Relaxed point defects in Sc3InO6 (Ia-3)

Each is one defect in a periodic cell, named by the atoms that it adds and removes. Nearby atoms may have rearranged, and its site needn't be the most stable one. Unless it was free, the lattice is the bulk crystal's, which may come from another functional.

In in place of one O atom (In9O47Sc24, charge +5), loosely relaxed in r2SCAN:
80
Lattice="0 0 -9.9216 0 9.9216 0 9.9216 0 0" pbc="T T T"
Sc 2.442 2.791 -9.898
Sc 2.445 7.772 -9.853
In 4.942 9.849 -9.904
In 9.873 9.879 -9.916
In 4.901 4.935 -9.842
Sc 7.375 7.118 -9.843
O 3.504 1.266 -8.966
O 1.298 6.334 -9.003
O 6.386 3.594 -8.945
O 8.449 8.583 -8.934
O 6.301 0.876 -8.559
O 8.941 1.435 -8.619
O 0.898 3.548 -8.609
O 5.883 6.348 -8.553
O 3.933 8.475 -8.548
O 8.558 5.886 -8.443
O 1.255 8.984 -8.435
O 3.611 3.922 -8.299
Sc 5.049 2.288 -7.968
Sc 9.839 7.447 -7.776
Sc 1.949 5.1 -7.602
Sc 7.082 4.945 -7.423
Sc 7.717 9.838 -7.449
Sc 2.743 9.912 -7.411
Sc 9.854 2.443 -7.103
Sc 4.917 7.431 -7.071
O 6.19 8.933 -6.367
O 3.884 1.592 -6.268
O 5.805 3.521 -6.265
O 3.645 5.811 -6.274
O 0.944 6.384 -6.275
O 8.839 8.4 -6.273
O 1.19 0.929 -6.229
O 8.577 3.915 -6.239
Sc 3.749 3.745 -6.097
O 8.373 1.229 -5.97
O 1.635 3.684 -6.04
O 6.406 6.264 -5.915
O 3.444 8.607 -5.914
Sc 7.277 2.674 -5.071
In 9.755 9.794 -5.011
In 0.056 4.883 -4.933
Sc 2.412 7.108 -4.938
Sc 7.399 7.768 -4.936
In 4.841 9.909 -4.943
In 2.105 2.077 -4.688
In 5.308 5.31 -4.481
O 6.253 1.261 -3.98
O 3.672 3.758 -4.044
O 1.352 8.717 -3.954
O 0.171 2.674 -3.935
O 8.458 6.12 -3.942
O 5.869 8.437 -3.635
O 3.433 1.033 -3.483
O 6.477 3.873 -3.482
O 1.268 5.94 -3.503
O 3.895 6.477 -3.546
O 8.561 8.892 -3.51
Sc 4.944 2.453 -2.758
Sc 9.87 7.416 -2.765
Sc 7.052 9.881 -2.468
Sc 2.766 4.999 -2.386
Sc 2.176 9.737 -2.352
Sc 7.701 5.085 -2.328
Sc 4.925 7.463 -2.054
Sc 9.91 2.484 -1.972
O 8.593 0.939 -1.444
O 1.283 4.003 -1.36
O 6.169 5.912 -1.419
O 3.629 8.904 -1.368
O 5.893 1.399 -1.305
O 3.94 3.518 -1.267
O 0.956 8.433 -1.265
O 8.86 6.442 -1.248
O 1.424 1.291 -1.098
O 8.452 3.635 -1.091
O 6.371 8.589 -0.961
O 3.477 6.243 -0.879
Sc 7.437 2.094 -0.041
In 9.831 4.966 -0.001

In in place of one O atom (In9O47Sc24, charge -1), loosely relaxed in r2SCAN:
80
Lattice="0 0 -9.9216 0 9.9216 0 9.9216 0 0" pbc="T T T"
Sc 2.506 2.836 -9.889
In 0.01 9.854 -9.875
Sc 7.382 2.102 -9.845
In 9.911 5.059 -9.815
O 3.545 1.311 -8.965
O 6.353 3.633 -8.931
O 1.437 6.339 -8.95
O 8.496 8.58 -8.937
O 0.957 3.524 -8.663
O 4.003 8.455 -8.668
O 8.986 1.425 -8.642
O 3.703 4.002 -8.562
O 5.94 6.381 -8.649
O 6.247 0.933 -8.528
O 1.33 8.918 -8.471
O 8.602 6.007 -8.418
Sc 4.999 2.485 -7.821
Sc 0.012 7.455 -7.729
Sc 2.271 5.037 -7.531
Sc 2.853 9.887 -7.475
Sc 7.722 9.883 -7.466
Sc 7.108 4.938 -7.446
Sc 0.041 2.471 -7.099
Sc 4.99 7.435 -7.144
O 1.437 0.988 -6.477
O 8.612 3.995 -6.479
O 4.19 1.309 -6.368
O 3.713 5.981 -6.421
O 6.288 8.873 -6.392
O 5.911 3.525 -6.268
O 1.868 3.624 -6.286
O 1.024 6.389 -6.265
O 8.219 1.333 -6.166
O 8.959 8.485 -6.222
O 6.438 6.254 -5.963
O 3.545 8.599 -5.963
Sc 2.83 2.241 -5.243
Sc 7.441 2.769 -4.965
In 0.126 4.906 -5.021
In 5.01 5.009 -4.964
In 9.85 0.017 -4.941
Sc 2.5 7.133 -4.947
Sc 7.476 7.696 -4.931
In 4.993 9.842 -4.948
O 6.376 1.269 -3.982
In 0.471 2.425 -4.033
O 3.628 3.674 -4.043
O 8.525 6.119 -3.982
O 1.465 8.642 -3.964
O 3.988 6.394 -3.665
O 5.946 8.432 -3.658
O 3.611 0.989 -3.615
O 6.248 4.011 -3.53
O 1.357 6.014 -3.503
O 8.565 8.797 -3.451
O 8.589 3.108 -3.146
Sc 4.978 2.482 -2.842
Sc 0.017 7.407 -2.792
Sc 2.141 0.034 -2.494
Sc 2.759 4.886 -2.525
Sc 7.126 9.91 -2.471
Sc 7.772 4.894 -2.43
Sc 4.946 7.418 -2.163
Sc 9.813 2.546 -1.509
O 6.263 5.939 -1.461
O 3.641 8.965 -1.498
O 3.966 3.499 -1.351
O 8.556 0.89 -1.302
O 5.922 1.441 -1.322
O 1.3 4.101 -1.287
O 8.932 6.405 -1.289
O 0.987 8.487 -1.308
O 3.508 6.258 -1.012
O 6.376 8.605 -0.983
O 1.455 1.277 -0.908
O 8.385 3.768 -0.679
In 4.972 4.957 -0.064
Sc 7.439 7.113 -0.002
Sc 2.486 7.772 -0.042
In 4.937 9.919 -0.048

In in place of one O atom (In9O47Sc24, charge -3), loosely relaxed in r2SCAN:
80
Lattice="0 0 -9.9216 0 9.9216 0 9.9216 0 0" pbc="T T T"
Sc 7.451 2.104 -9.871
In 9.916 4.939 -9.904
Sc 2.458 7.725 -9.911
In 4.969 9.893 -9.897
O 6.351 3.625 -8.992
O 1.403 6.258 -8.995
O 3.501 1.269 -8.95
O 8.445 8.591 -8.917
O 0.976 3.485 -8.659
O 9.001 1.37 -8.609
O 3.657 3.972 -8.556
O 8.569 5.911 -8.594
O 5.918 6.413 -8.633
O 3.972 8.452 -8.618
O 6.277 0.969 -8.471
O 1.312 8.943 -8.52
Sc 4.952 2.478 -7.802
Sc 9.833 7.46 -7.708
Sc 2.218 5.013 -7.481
Sc 7.071 5.007 -7.461
Sc 7.837 0.01 -7.372
Sc 2.788 9.858 -7.43
Sc 0.07 2.438 -7.148
Sc 4.964 7.427 -7.092
O 8.432 3.674 -6.771
O 1.358 0.932 -6.381
O 3.71 5.917 -6.424
O 1.25 6.614 -6.402
O 6.301 8.922 -6.417
O 4.093 1.326 -6.319
O 1.852 3.501 -6.252
O 5.847 3.539 -6.292
O 9.05 8.685 -6.213
O 8.462 1.303 -5.914
O 6.293 6.292 -5.913
O 3.55 8.585 -5.923
In 9.227 5.584 -5.673
Sc 2.622 2.077 -5.063
Sc 7.384 2.765 -5.035
In 4.957 4.961 -4.958
Sc 7.523 7.778 -5.032
In 4.972 9.851 -4.957
Sc 2.485 7.1 -4.913
In 0.022 0.312 -4.592
In 0.71 3.98 -4.268
O 6.335 1.274 -4.005
O 3.617 3.601 -4.021
O 1.49 8.555 -3.92
O 8.227 6.31 -3.731
O 4.01 6.347 -3.625
O 5.893 8.477 -3.638
O 3.581 0.94 -3.53
O 8.591 3.165 -3.458
O 6.194 3.973 -3.51
O 8.561 8.877 -3.473
O 1.389 6.023 -3.357
Sc 4.958 2.449 -2.825
Sc 9.875 7.374 -2.794
Sc 2.832 4.882 -2.467
Sc 7.725 4.858 -2.455
Sc 2.172 9.784 -2.468
Sc 7.092 9.888 -2.488
Sc 4.98 7.391 -2.151
Sc 9.893 2.407 -2.07
O 8.568 0.876 -1.356
O 6.258 5.893 -1.41
O 3.667 8.897 -1.42
O 5.929 1.411 -1.297
O 3.973 3.461 -1.316
O 1.312 3.976 -1.347
O 8.944 6.356 -1.277
O 0.962 8.431 -1.288
O 1.447 1.253 -1.059
O 3.535 6.235 -0.962
O 6.383 8.591 -0.977
O 8.513 3.589 -0.89
Sc 2.463 2.782 -0.002
In 4.957 4.938 -0.013
Sc 7.452 7.08 -0.014
In 9.915 9.855 0

In in place of one O atom (In9O47Sc24, charge +2, atomic moments summing to 0.8 μB), loosely relaxed in r2SCAN:
80
Lattice="0 0 -9.9216 0 9.9216 0 9.9216 0 0" pbc="T T T"
In 9.909 0.038 -9.897
Sc 7.411 2.158 -9.905
In 4.956 4.99 -9.919
Sc 2.486 7.769 -9.878
O 3.586 1.38 -9.037
O 8.469 8.63 -8.986
O 6.391 3.689 -8.948
O 1.41 6.292 -8.934
O 8.931 1.46 -8.599
O 0.965 3.572 -8.625
O 5.912 6.438 -8.606
O 3.994 8.526 -8.621
O 6.272 1.005 -8.481
O 3.638 4.029 -8.475
O 8.554 5.903 -8.541
O 1.281 8.974 -8.316
Sc 9.795 7.36 -7.917
Sc 5.004 2.55 -7.814
Sc 2.96 0.127 -7.58
Sc 7.753 0.016 -7.406
Sc 2.155 5.015 -7.447
Sc 7.079 5.002 -7.431
Sc 9.894 2.545 -7.13
Sc 4.954 7.462 -7.106
O 1.447 1.18 -6.586
O 8.597 4.054 -6.369
O 3.667 5.954 -6.372
O 8.81 8.37 -6.381
O 6.195 8.983 -6.382
O 4.055 1.482 -6.311
O 5.934 3.566 -6.281
O 0.985 6.608 -6.238
O 8.457 1.353 -5.922
O 1.429 3.764 -5.94
O 6.385 6.307 -5.926
O 3.351 8.668 -5.949
In 0.892 9.052 -5.857
Sc 2.581 2.249 -5.114
Sc 7.387 2.871 -4.971
In 9.903 5.028 -4.96
In 4.894 0.008 -4.946
In 5 4.977 -4.95
Sc 7.42 7.813 -4.94
Sc 2.595 6.976 -4.848
In 9.651 0.823 -4.143
O 6.341 1.327 -3.986
O 3.536 3.683 -4.007
O 8.477 6.304 -3.963
O 1.6 8.492 -3.803
O 3.487 1.044 -3.58
O 8.959 3.523 -3.634
O 4.049 6.348 -3.592
O 5.871 8.522 -3.641
O 6.268 3.989 -3.508
O 1.314 5.909 -3.516
O 8.575 8.949 -3.473
Sc 4.935 2.504 -2.817
Sc 0.003 7.461 -2.775
Sc 7.039 0.015 -2.454
Sc 2.823 4.958 -2.456
Sc 7.755 5.002 -2.481
Sc 2.202 9.868 -2.386
Sc 4.961 7.449 -2.118
Sc 9.845 2.605 -1.994
O 8.577 1.011 -1.422
O 1.308 4.027 -1.41
O 6.26 5.957 -1.434
O 3.669 8.964 -1.399
O 5.914 1.464 -1.312
O 3.979 3.556 -1.309
O 8.941 6.414 -1.301
O 0.977 8.499 -1.207
O 1.412 1.357 -1.037
O 8.447 3.693 -0.953
O 3.503 6.295 -0.954
O 6.383 8.621 -0.982
In 5.01 0.015 0.001
Sc 2.479 2.868 -0.002
In 9.915 4.991 -0.006
Sc 7.411 7.121 -0.023

In in place of one O atom (In9O47Sc24, charge +4, atomic moments summing to 0.6 μB), loosely relaxed in r2SCAN:
80
Lattice="0 0 -9.9216 0 9.9216 0 9.9216 0 0" pbc="T T T"
In 4.926 4.912 -9.875
In 9.856 4.955 -9.911
Sc 7.401 7.077 -9.885
Sc 2.465 7.749 -9.873
In 4.958 9.84 -9.912
O 3.523 1.257 -8.965
O 1.337 6.303 -8.986
O 6.371 3.575 -8.927
O 8.459 8.584 -8.947
O 8.946 1.406 -8.613
O 0.933 3.534 -8.61
O 5.883 6.344 -8.585
O 3.95 8.457 -8.565
O 6.304 0.868 -8.539
O 8.566 5.904 -8.46
O 1.279 8.962 -8.464
O 3.613 3.904 -8.278
Sc 5.058 2.292 -7.935
Sc 9.849 7.448 -7.795
Sc 1.958 5.067 -7.572
Sc 7.075 4.936 -7.436
Sc 2.766 9.893 -7.429
Sc 7.756 9.858 -7.437
Sc 9.86 2.446 -7.124
Sc 4.939 7.427 -7.085
O 8.578 3.932 -6.372
O 6.209 8.948 -6.384
O 1.21 0.908 -6.314
O 3.888 1.575 -6.253
O 3.649 5.779 -6.258
O 0.949 6.386 -6.282
O 8.875 8.417 -6.28
O 5.789 3.57 -6.204
Sc 3.727 3.688 -6.05
O 8.438 1.259 -5.924
O 1.554 3.635 -5.945
O 6.431 6.299 -5.95
O 3.474 8.594 -5.926
In 9.891 4.953 -4.959
In 9.817 9.785 -5.006
In 4.894 9.916 -4.951
Sc 7.427 2.752 -4.932
Sc 2.431 7.092 -4.937
Sc 7.417 7.796 -4.936
In 2.111 1.952 -4.637
In 5.306 5.316 -4.552
O 6.319 1.28 -3.975
O 3.611 3.708 -4.024
O 8.418 6.217 -3.958
O 1.391 8.666 -3.959
O 9.047 3.386 -3.685
O 3.911 6.46 -3.554
O 5.889 8.438 -3.638
O 3.571 0.942 -3.455
O 1.27 5.938 -3.517
O 8.59 8.922 -3.507
O 6.341 3.918 -3.438
Sc 4.956 2.449 -2.761
Sc 9.876 7.41 -2.773
Sc 7.065 9.892 -2.474
Sc 2.765 4.976 -2.416
Sc 7.791 4.963 -2.41
Sc 2.188 9.745 -2.368
Sc 4.963 7.427 -2.058
Sc 9.836 2.522 -2.043
O 8.6 0.954 -1.451
O 1.272 3.976 -1.402
O 6.238 5.882 -1.435
O 3.641 8.878 -1.372
O 5.908 1.394 -1.293
O 3.931 3.494 -1.261
O 8.902 6.384 -1.282
O 0.969 8.423 -1.273
O 1.411 1.285 -1.11
O 8.468 3.613 -0.965
O 6.391 8.578 -0.969
O 3.496 6.218 -0.899
Sc 7.442 2.078 -0.017
Sc 2.437 2.758 -0.002
In 9.891 9.881 -0.014

In in place of one O atom (In9O47Sc24, charge -2, atomic moments summing to 0.7 μB), loosely relaxed in r2SCAN:
80
Lattice="0 0 -9.9216 0 9.9216 0 9.9216 0 0" pbc="T T T"
Sc 7.441 2.09 -9.88
In 9.912 4.939 -9.896
Sc 7.455 7.077 -9.916
In 4.968 9.887 -9.9
O 3.498 1.263 -8.96
O 6.355 3.614 -8.988
O 1.413 6.263 -9.001
O 8.467 8.588 -8.926
O 0.974 3.479 -8.671
O 8.986 1.364 -8.617
O 3.657 3.962 -8.552
O 5.927 6.383 -8.628
O 3.981 8.44 -8.617
O 6.277 0.953 -8.471
O 8.593 5.919 -8.513
O 1.319 8.947 -8.529
Sc 4.948 2.46 -7.814
Sc 9.9 7.493 -7.746
Sc 7.054 4.937 -7.488
Sc 2.222 5.013 -7.488
Sc 2.8 9.856 -7.436
Sc 7.829 9.905 -7.376
Sc 0.062 2.421 -7.164
Sc 4.982 7.418 -7.098
O 8.461 3.69 -6.697
O 1.357 0.931 -6.394
O 3.73 5.913 -6.423
O 1.257 6.615 -6.409
O 6.291 8.918 -6.399
O 4.078 1.336 -6.327
O 5.854 3.521 -6.301
O 1.759 3.533 -6.238
O 9.017 8.597 -6.213
O 8.462 1.272 -5.923
O 6.376 6.262 -5.934
O 3.558 8.585 -5.929
In 9.246 5.598 -5.647
Sc 2.615 2.086 -5.091
Sc 7.377 2.744 -5.03
In 4.974 4.962 -4.963
Sc 7.479 7.813 -4.968
In 4.957 9.861 -4.956
Sc 2.494 7.113 -4.915
In 0.025 0.319 -4.586
In 0.748 3.977 -4.22
O 6.327 1.269 -3.998
O 3.59 3.618 -4.035
O 1.48 8.562 -3.925
O 8.225 6.325 -3.724
O 4.024 6.355 -3.63
O 5.896 8.482 -3.638
O 3.563 0.953 -3.55
O 8.601 3.219 -3.489
O 6.183 3.966 -3.509
O 8.559 8.891 -3.463
O 1.386 6.029 -3.374
Sc 4.939 2.452 -2.83
Sc 9.874 7.384 -2.782
Sc 2.85 4.917 -2.455
Sc 2.174 9.789 -2.472
Sc 7.081 9.895 -2.476
Sc 7.709 4.863 -2.45
Sc 9.866 2.415 -2.063
Sc 4.989 7.392 -2.144
O 8.561 0.892 -1.368
O 1.306 3.987 -1.369
O 6.255 5.892 -1.4
O 3.672 8.899 -1.43
O 5.916 1.412 -1.3
O 3.968 3.472 -1.321
O 8.939 6.353 -1.255
O 0.965 8.436 -1.288
O 1.434 1.263 -1.076
O 3.542 6.242 -0.965
O 6.392 8.584 -0.969
O 8.502 3.591 -0.892
Sc 2.457 2.78 -0.015
In 4.952 4.931 -0.014
Sc 2.47 7.731 0
In 9.915 9.867 -0.014
